Relaxed structures: amorphous Al63Si24Y13 oxynitride with 41% N

A learned potential made each cell by melting and quenching, and DFT then relaxed it at 0 K.

A cell of the glass, with its volume free (Al28N24O35Si10Y6), relaxed in r2SCAN+rVV10:
103
Lattice="10.5933 0 0 0 10.5933 0 0 0 10.5933" pbc="T T T"
O 8.652 1.601 0.015
Al 1.329 6.754 0.108
Al 4.407 10.168 0.11
Si 8.885 7.234 0.16
O 5.653 0.868 0.322
Si 5.147 2.431 0.315
N 5.706 8.89 0.344
N 4.745 5.386 0.452
N 1.343 8.551 0.586
Al 2.455 1.587 0.774
Al 10.17 1.792 0.934
Si 6.38 5.698 0.932
Y 7.553 10.346 1.158
O 10.25 3.609 1.275
Al 3.456 4.119 1.287
N 7.451 4.346 1.401
N 3.288 0.096 1.551
N 1.922 5.531 1.644
O 9.048 6.692 1.72
O 2.136 2.914 1.907
N 4.933 2.987 1.94
Al 9.151 4.887 1.9
Al 5.263 8.256 2.003
Al 2.303 9.166 1.994
O 6.109 6.66 2.34
N 9.641 1.248 2.519
N 3.529 7.872 2.485
O 6.972 1.538 2.672
Al 0.937 4.023 2.749
Al 6.585 3.405 2.766
Si 2.605 6.528 2.871
O 8.792 9.308 3.009
O 6.099 9.537 3.048
Y 4.756 0.859 3.174
O 0.952 9.308 3.23
O 9.992 5.082 3.421
Si 8.392 1.673 3.54
Al 10.141 10.474 3.527
Y 9.821 7.442 3.597
O 3.571 5.461 3.747
O 8.165 3.221 3.944
Al 5.253 6.138 3.879
O 6.029 4.583 4.008
O 1.455 6.893 4.017
Al 7.427 9.522 4.355
O 0.808 0.678 4.575
N 1.346 3.602 4.61
O 3.537 10.038 4.57
N 8.493 0.484 4.792
Al 1.817 9.849 4.752
O 5.159 7.397 5.015
O 5.656 1.903 5.073
O 7.975 8.006 5.062
Al 2.763 4.587 5.178
Al 5.702 3.636 5.463
Al 4.623 8.939 5.511
Al 0.948 2.086 5.582
Y 9.272 4.405 5.613
O 6.007 10.06 5.736
O 10.009 6.706 5.796
Al 1.139 7.097 5.767
O 4.109 3.913 5.985
N 1.07 8.869 6.096
Si 8.772 1.059 6.405
N 9.857 2.383 6.394
O 7.056 4.041 6.438
O 2.252 5.888 6.375
Si 5.842 0.991 6.465
Al 8.466 7.433 6.616
O 3.76 9.058 7.043
O 7.306 1.312 7.104
N 1.608 0.821 7.16
Si 0.571 10.043 7.207
N 9.522 10.495 7.401
O 8.401 5.925 7.496
N 4.6 1.334 7.563
Al 3.259 0.115 7.7
O 0.219 4.742 7.793
O 2.181 3.378 8.012
Al 1.938 5.136 7.951
O 7.814 8.383 8.012
Y 6.645 4.866 8.325
Al 3.831 2.876 8.367
Y 0.235 2.437 8.454
O 4.428 4.572 8.483
Al 3.577 8.103 8.536
N 5.128 7.113 8.716
Al 9.558 5.419 8.75
O 0.483 9.298 8.765
Al 9.119 9.354 8.789
O 8.73 3.931 9.199
N 2.568 6.427 9.232
N 3.073 9.804 9.376
Si 4.222 5.884 9.499
Al 6.573 7.977 9.535
O 6.258 3.12 9.883
N 10.213 6.501 9.995
Si 1.421 9.823 10.088
N 3.59 2.598 10.252
N 7.346 6.454 10.308
N 0.92 0.92 10.502
Al 7.894 3.165 10.509
N 8.617 8.892 10.459

A cell of the glass, with its volume free (Al27N24O34Si11Y5), relaxed in r2SCAN+rVV10:
101
Lattice="10.4938 0 0 0 10.4938 0 0 0 10.4938" pbc="T T T"
Al 6.416 4.838 0.017
Y 3.183 2.386 0.09
O 4.272 9.449 0.325
N 1.257 8.781 0.359
N 7.908 5.92 0.507
Al 9.523 4.984 0.642
N 9.967 0.528 0.753
O 2.07 4.378 0.799
Al 10.354 7.732 0.894
Si 1.044 10.36 0.927
O 2.642 6.796 1.04
O 8.671 8.369 1.145
Al 8.227 0.024 1.28
O 4.998 1.511 1.289
O 5.689 4.123 1.445
N 5.907 7.574 1.406
Al 9.695 2.33 1.497
Si 7.537 7.174 1.642
N 1.061 2.348 2.11
N 8.004 1.873 2.162
Y 4.291 5.965 2.236
Al 1.987 8.242 2.21
Si 1.246 4.045 2.336
N 10.092 4.501 2.289
Al 6.283 2.692 2.355
Y 5.209 9.535 2.431
N 1.93 10.224 2.373
N 0.303 7.544 2.748
O 7.631 9.918 3.007
Si 1.523 1.122 3.237
N 8.049 6.675 3.234
O 3.462 7.947 3.212
Al 9.843 5.996 3.322
N 2.153 4.753 3.604
Al 7.599 1.049 3.798
O 5.875 1.584 3.856
O 6.708 3.824 3.976
Y 9.209 8.649 4.001
O 0.085 0.561 4.07
O 5.285 6.109 4.149
N 2.674 1.744 4.264
Al 6.959 5.555 4.266
O 4.807 9.772 4.48
Al 2.741 3.449 4.831
Al 3.781 8.342 4.993
Al 3.74 0.536 5.094
Al 5.61 2.833 5.15
Al 1.492 5.751 5.146
N 10.144 5.955 5.141
O 4.324 4.073 5.311
N 8.383 1.059 5.491
Si 10.07 1.226 5.481
O 0.108 2.724 5.616
O 2.676 9.67 5.575
Al 4.403 5.907 5.718
N 2.752 6.864 5.917
O 10.43 8.58 6.023
O 5.089 7.67 6.071
O 7.942 8.476 6.086
O 1.863 4.273 6.241
N 7.414 5.738 6.153
O 4.372 1.63 6.253
Si 9.164 5.625 6.456
Al 1.312 9.513 6.551
O 0.366 0.476 6.717
N 6.476 2.773 6.844
Al 6.612 7.511 6.812
Si 7.557 1.443 6.972
Si 0.625 3.5 6.997
Si 9.222 8.432 7.087
Al 6.554 4.534 7.314
O 4.968 5.457 7.425
N 9.768 4.405 7.452
O 6.763 0.181 7.592
O 9.222 6.893 7.722
Al 2.717 7.302 7.787
Al 4.852 2.105 7.858
O 8.669 1.882 8.145
O 1.745 8.87 8.105
O 1.052 2.603 8.266
O 9.134 9.453 8.344
N 6.786 7.803 8.712
Al 8.834 3.546 8.761
Si 4.095 5.08 8.83
Y 10.486 0.814 8.921
N 7.383 4.665 8.908
N 2.539 5.776 8.885
O 3.905 8.093 8.877
Al 7.366 9.6 8.867
N 4.358 3.465 9.028
O 4.379 0.914 9.058
Al 8.029 6.465 9.176
Al 2.749 9.264 9.712
O 5.006 5.887 10.027
Al 5.271 7.796 10.048
O 1.958 0.546 10.121
Al 5.326 0.412 10.407
O 9.465 3.329 10.412
Si 1.796 5.865 10.431
N 0.132 6.202 10.389
N 6.992 10.316 10.466

A cell of the glass, with its volume free (Al28N24O35Si10Y6), relaxed in r2SCAN+rVV10:
103
Lattice="10.5363 0 0 0 10.5363 0 0 0 10.5363" pbc="T T T"
N 8.553 6.397 0.006
Al 3.804 3.759 0.193
O 9.825 3.903 0.289
N 6.003 7.486 0.397
O 9.92 1.141 0.642
O 3.206 7.476 0.646
O 9.673 8.839 0.708
N 1.773 9.924 0.889
Si 2.683 0.825 1.035
O 7.492 2.862 1.017
N 2.159 4.301 1.124
Y 5.439 9.502 1.108
Al 9.314 7.247 1.444
Al 0.049 10.133 1.422
Al 9.371 2.648 1.511
O 4.905 3.427 1.512
O 1.563 1.706 1.862
Al 6.511 6.374 1.891
O 3.935 0.492 2.113
O 7.36 10.194 2.112
Si 6.326 3.334 2.181
O 0.194 6.754 2.256
O 7.827 7.464 2.448
Si 1.7 3.321 2.47
Y 2.229 6.464 2.452
O 0.051 3.334 2.823
O 4.914 6.471 2.788
N 6.972 4.693 2.993
O 8.782 1.814 3.056
O 6.222 1.964 3.126
O 10.394 9.967 3.15
Si 7.441 0.874 3.192
Al 7.483 8.856 3.541
O 5.663 8.81 3.56
Al 3.715 1.129 3.758
N 2.624 2.633 3.802
Si 4.987 7.421 4.121
N 1.957 5.061 4.175
Y 0.628 1.196 4.299
Y 8.825 3.812 4.39
O 3.437 7.65 4.538
Al 10.195 8.885 4.551
N 7.497 10.511 4.606
O 2.513 0.152 4.677
O 4.622 4.034 4.748
Si 2.987 3.931 4.846
Al 6.123 4.913 4.771
O 8.617 8.143 4.758
O 0.841 7.635 4.875
O 4.768 0.95 5.235
Al 0.832 5.857 5.331
N 5.956 6.698 5.333
O 9.741 5.356 5.526
N 10.248 10.232 5.809
N 7.182 3.868 5.948
Al 2.311 7.821 5.866
Al 6.109 10.406 5.856
Al 8.657 0.578 5.957
O 9.379 2.257 5.964
Al 3.452 10.478 6.205
Y 8.317 6.732 6.391
O 2.817 3.652 6.476
Y 5.201 2.755 6.672
N 4.989 9.227 6.743
N 1.775 6.285 6.924
Al 5.443 7.339 7.045
N 2.295 9.253 6.975
N 7.14 0.844 7.057
Al 8.174 2.866 7.287
Al 0.536 9.624 7.29
O 4.934 4.743 7.426
O 10.102 7.828 7.638
O 3.548 1.23 7.68
Al 3.228 5.238 7.652
N 6.844 6.777 8.09
Al 3.693 8.797 8.106
Si 0.767 6.76 8.292
N 4.009 7 8.277
Al 6.164 5.119 8.626
Al 2.476 2.306 8.693
Al 7.51 0.145 8.753
N 0.062 10.392 8.835
N 7.813 4.218 8.858
N 0.073 5.334 8.934
N 8.552 1.722 8.993
O 5.619 2.495 8.965
O 2.694 4.098 9.058
O 8.146 9.053 9.125
O 0.765 2.444 9.197
Al 4.597 0.866 9.33
Si 10.106 1.286 9.481
N 1.204 7.911 9.48
Al 9.961 8.782 9.475
Si 9.109 5.035 9.74
Al 7.352 7.52 9.677
N 3.797 9.594 9.732
Al 7.193 2.702 9.79
O 6.175 0.239 9.934
Al 1.022 4.176 10.074
O 4.971 5.087 10.08
Al 4.509 6.833 10.089
N 3.318 1.829 10.317
Si 2.393 8.739 10.391

A cell of the glass, with its volume free (Al27N24O34Si11Y5), relaxed in r2SCAN+rVV10:
101
Lattice="10.4742 0 0 0 10.4742 0 0 0 10.4742" pbc="T T T"
O 4.771 7.827 0.173
N 0.35 10.17 0.272
Al 0.88 8.248 0.414
N 1.632 2.332 0.489
Si 1.89 0.665 0.582
N 9.799 7.232 0.654
N 4.62 2.635 0.752
Al 3.235 7.016 0.881
O 7.119 6.45 0.994
Si 6.64 10.379 0.957
O 7.816 1.089 1.126
N 7.765 9.117 1.255
O 4.088 5.641 1.421
Y 5.8 4.518 1.612
Al 9.385 10.334 1.632
Al 8.903 5.751 1.713
O 8.287 4.08 1.789
N 5.318 0.094 2.035
N 1.845 7.907 2.013
O 2.032 0.358 2.224
Si 4.842 1.742 2.18
Al 8.226 2.404 2.295
Al 7.189 7.682 2.312
O 9.781 1.434 2.485
O 0.132 5.618 2.486
Y 1.298 2.513 2.663
Al 10.356 7.545 2.699
O 6.32 2.412 2.811
Al 2.469 9.298 2.925
O 10.072 9.33 3.029
N 8.556 6.888 3.268
N 2.296 4.429 3.443
N 5.694 7.682 3.352
N 3.781 2.165 3.469
Al 5.318 9.498 3.56
Si 0.916 5.199 3.847
N 5.069 4.753 4.043
Si 3.634 3.778 4.15
O 8.301 2.287 4.232
Si 4.955 6.482 4.275
N 3.61 9.697 4.271
Al 6.641 1.646 4.436
N 6.797 10.306 4.468
O 0.031 4.054 4.615
Y 9.719 0.358 4.664
Al 3.05 0.942 4.671
O 0.928 6.607 4.736
O 1.262 1.326 4.77
O 3.502 6.927 4.776
Al 7.803 6.639 4.915
Al 8.989 3.556 5.236
O 7.838 4.848 5.403
O 5.936 2.556 5.706
O 3.3 3.379 5.739
Al 6.045 4.423 5.679
O 5.949 6.331 5.677
Si 2.227 6.853 5.777
Si 6.897 9.511 5.949
N 7.756 8.005 6.143
O 2.132 8.472 6.21
O 5.428 8.82 6.34
Al 3.755 9.459 6.268
O 9.833 9.513 6.302
N 3.47 0.843 6.443
O 9.531 2.499 6.543
Y 1.486 2.524 6.764
Al 4.46 2.473 6.891
N 2.364 5.794 7.028
O 7.299 0.077 7.115
Al 6.235 7.382 7.245
Al 0.798 9.099 7.177
N 5.285 4.225 7.388
Al 8.838 8.331 7.593
O 0.014 7.644 7.905
Al 3.879 5.363 7.996
N 1.03 0.253 8.077
O 3.723 9.334 8.094
Si 9.323 2.939 8.159
O 8.051 3.977 8.176
Al 2.879 0.454 8.34
O 4.974 6.724 8.307
O 0.25 3.737 8.357
N 3.546 2.228 8.577
Si 6.453 3.862 8.571
Al 7.386 0.714 8.733
Y 1.012 5.833 8.806
N 7.417 7.481 8.789
O 6.318 2.238 8.855
N 9.068 1.533 9.04
O 9 9.5 9.046
Si 10.19 0.255 9.19
O 2.953 4.8 9.432
Al 4.433 9.267 9.706
Al 4.845 1.483 9.791
O 6.151 4.811 9.845
Al 6.046 6.663 9.845
N 6.018 10.417 9.824
O 2.102 7.378 9.969
N 3.245 0.102 10.231
Al 3.03 3.201 10.164
Al 8.394 8.093 10.249

A cell of the glass, with its volume free (Al28N24O35Si10Y6), relaxed in r2SCAN+rVV10:
103
Lattice="10.7115 0 0 0 10.7115 0 0 0 10.7115" pbc="T T T"
Al 2.029 8.413 0.15
O 7.407 5.768 0.365
N 1.154 6.719 0.531
N 0.276 9.307 0.476
Si 8.679 1.384 0.706
Y 0.535 2.987 0.745
Al 10.209 7.596 0.763
N 7.021 1.527 1.027
Y 6.65 3.887 1.224
O 6.253 8.042 1.188
O 1.814 1.158 1.504
Al 3.545 1.474 1.491
N 4.026 3.307 1.618
Al 0.506 10.685 1.716
Al 7.543 6.607 1.935
O 2.514 8.609 1.905
N 9.806 1.199 1.978
O 9.164 7.391 2.102
O 5.438 5.474 2.32
Al 1.313 5.999 2.275
O 0.321 4.525 2.353
N 4.621 0.403 2.49
O 3.015 5.778 2.537
O 8.093 4.938 2.579
Al 6.293 1.111 2.661
Si 4.113 4.592 2.702
Y 4.642 7.63 2.65
O 6.261 2.726 3.344
Al 9.543 4.464 3.347
Si 1.819 8.631 3.389
O 0.834 10.001 3.429
O 7.011 7.254 3.545
N 0.919 7.219 3.69
O 7.556 0.412 3.791
Al 9.187 1.279 3.763
Al 3.952 10.668 4.091
O 9.219 3.008 4.219
O 4.121 4.139 4.281
N 3.138 8.992 4.33
Y 9.141 7.697 4.352
O 9.992 5.493 4.688
O 5.422 9.552 4.824
Al 5.612 3.223 4.857
N 4.749 6.859 4.926
Al 1.151 0.313 4.992
N 2.767 1.128 4.966
Al 6.516 6.267 4.964
Si 0.717 6.278 5.173
Al 7.106 10.122 5.237
N 10.218 1.003 5.32
O 6.389 4.619 5.528
Si 4.285 8.393 5.469
O 8.74 9.451 5.527
N 1.953 5.285 5.639
Al 3.762 5.413 5.575
O 7.917 6.698 5.905
Al 9.598 2.711 5.985
N 4.894 2.349 6.328
Si 3.263 1.881 6.39
N 10.575 7.104 6.403
O 1.122 9.946 6.467
O 7.882 2.629 6.577
Al 9.96 10.197 6.636
N 6.696 0.043 6.836
Al 9.155 5.759 6.778
N 3.833 8.533 7.044
N 10.24 4.006 7.217
Al 1.347 4.561 7.225
O 4.34 5.239 7.253
O 2.294 2.935 7.379
Si 7.596 1.288 7.464
Al 5.244 0.898 7.56
Al 2.587 9.733 7.557
O 9.221 0.868 7.691
N 3.376 0.69 7.766
Y 6.141 4.021 7.776
Al 0.628 7.75 7.926
O 10.122 9.155 8.168
N 8.11 5.312 8.337
N 1.522 6.101 8.444
Y 3.837 6.904 8.502
N 6.512 1.774 8.722
Al 2.444 1.847 8.907
O 1.929 8.703 8.935
Al 9.371 4.132 8.993
Al 9.852 1.296 9.254
O 6.115 7.455 9.294
O 0.849 1.449 9.45
Al 7.676 6.579 9.579
Al 9.627 9.353 9.84
O 5.123 4.229 9.964
Si 1.257 5.509 9.999
Al 6.746 0.612 10.126
O 10.499 4.823 10.137
O 9.057 7.678 10.077
O 5.664 9.984 10.094
N 8.666 0.12 10.2
O 3.609 1.942 10.295
N 9.2 2.676 10.296
N 2.259 4.164 10.3
Si 5.533 8.434 10.486
Si 3.795 3.607 10.647
O 3.915 8.014 10.586

A cell of the glass, with its volume free (Al26N24O34Si11Y6), relaxed in r2SCAN+rVV10:
101
Lattice="10.4573 0 0 0 10.4573 0 0 0 10.4573" pbc="T T T"
N 5.098 4.029 0.015
Al 5.993 10.335 0.404
O 9.328 5.509 0.495
O 0.093 1.052 0.627
N 3.044 2.006 0.58
O 6.72 6.029 0.562
Al 5.32 7.085 0.558
N 1.379 6.444 0.655
Al 0.599 4.757 0.856
Al 3.16 0.096 1.002
O 1.805 9.495 1.073
O 7.632 3.444 1.288
O 5.447 8.685 1.262
O 8.338 8.513 1.421
O 2.225 4.302 1.733
Al 2.688 6.062 1.896
Y 0.119 7.921 1.863
N 6.887 0.396 1.992
Al 5.701 4.809 2.11
N 4.518 6.327 2.084
Al 3.202 2.859 2.238
Al 8.643 5.065 2.169
Y 9.081 1.691 2.337
O 10.171 3.989 2.347
O 3.801 0.531 2.54
Si 7.631 9.419 2.637
N 4.928 3.221 2.944
Al 5.182 7.931 2.923
O 7.137 5.293 3.102
Al 6.04 1.596 3.191
O 9.318 6.459 3.196
O 1.696 6.207 3.405
O 8.928 10.132 3.383
Al 1.052 4.443 3.547
N 6.858 8.314 3.67
O 0.35 1.211 3.904
O 7.517 2.303 3.89
N 2.294 3.07 3.917
O 0.395 8.484 3.917
Si 3.872 10.305 4.026
N 3.928 8.611 4.102
Al 7.705 6.684 4.241
O 5.344 0.482 4.477
Al 4.021 3.7 4.547
Al 10.302 10.016 4.52
Al 0.262 6.823 4.678
Si 1.639 1.755 4.781
O 2.69 0.526 4.869
N 0.236 4.882 5.099
N 3.826 5.383 5.241
Al 3.144 7.216 5.169
O 6.347 6.538 5.395
Al 7.731 2.454 5.587
N 8.952 6.761 5.844
Y 5.783 8.954 5.798
O 3.906 2.749 6.012
N 1.537 7.281 6.039
O 8.709 1.112 6.101
N 0.538 10.102 6.218
O 1.095 2.302 6.252
N 8.122 4.093 6.3
Si 9.483 5.115 6.263
Si 5.106 5.99 6.254
Y 1.928 4.459 6.634
N 4.368 7.471 6.694
Al 10.306 1.171 6.884
Si 1.119 8.69 6.91
N 6.371 2.375 6.994
O 7.674 9.036 6.951
Si 4.71 1.881 7.125
N 4.67 0.207 7.343
Si 8.632 7.736 7.252
Si 6.904 3.961 7.479
N 5.608 5.032 7.592
O 10.146 8.245 7.659
N 10.302 4.911 7.78
Y 7.425 0.595 8.022
Al 3.41 7.325 8.185
N 2.191 8.681 8.335
O 9.594 1.777 8.403
O 2.82 5.57 8.392
O 3.922 2.594 8.494
Al 3.311 10.2 8.534
Al 9.626 3.512 8.749
N 8.267 7.122 8.824
Al 4.484 5.131 9.046
O 1.746 0.672 9.11
N 7.716 3.92 9.106
Y 0.558 6.734 9.06
O 4.537 6.9 9.511
O 7.219 9.725 9.72
Al 7.94 5.69 9.819
O 0.521 3.543 10.002
N 6.001 1.691 10.108
Si 4.425 2.442 10.061
Al 8.364 8.493 10.104
O 10.116 8.737 10.141
O 4.228 10.188 10.114
Al 1.338 2.016 10.234
Al 0.771 10.037 10.207
Si 6.722 3.223 10.397
